Relaxed point defects in Au (Fm-3m)

Each is one defect in a periodic cell, named by the atoms that it adds and removes. Nearby atoms may have rearranged, and its site needn't be the most stable one. Unless it was free, the lattice is the bulk crystal's, which may come from another functional.

One Au vacancy (Au47), relaxed in PBEsol:
47
Lattice="-4.0823 8.1645 4.0823 8.1645 -4.0823 4.0823 2.0411 8.1645 -6.1234" pbc="T T T"
Au 2.042 6.158 -4.117
Au 0.006 6.13 -2.052
Au 2.048 8.167 -2.053
Au 2.033 4.069 -2.032
Au 6.129 4.083 -2.042
Au 4.076 6.128 -2.049
Au 0.005 10.201 -2.048
Au 2.039 12.247 -2.036
Au -0.039 14.324 -2.037
Au 1.998 1.997 0.005
Au 6.137 2.046 -0.007
Au -0.003 4.076 0
Au 4.082 4.083 -0.003
Au 8.207 4.085 -0.042
Au 2.038 6.126 0.002
Au 6.138 6.122 -0.011
Au 0.003 8.166 0
Au 4.093 8.176 0.002
Au 2.05 10.212 0.008
Au -0.008 12.253 -0.002
Au 4.082 -2.041 2.041
Au 2.006 -0.003 2.005
Au 6.132 -0.006 2.043
Au -0.002 2.007 2.006
Au 4.074 2.035 2.033
Au -2.041 4.082 2.041
Au 2.031 4.07 2.039
Au 6.121 4.081 2.042
Au 4.085 6.121 2.039
Au 2.042 8.164 2.044
Au 6.127 8.171 2.041
Au -0.014 10.201 2.048
Au 4.125 10.25 2.036
Au -0.015 6.125 2.053
Au -2.083 8.162 2.083
Au 6.162 -2.077 4.078
Au 4.084 0 4.077
Au 2.041 2.041 4.082
Au 6.118 2.046 4.089
Au 4.076 4.08 4.094
Au 2.047 6.119 4.09
Au 6.117 6.116 4.093
Au -0.006 8.164 4.083
Au 4.091 8.178 4.073
Au 4.084 2.076 6.159
Au 2.076 4.085 6.159
Au 4.081 6.089 6.158
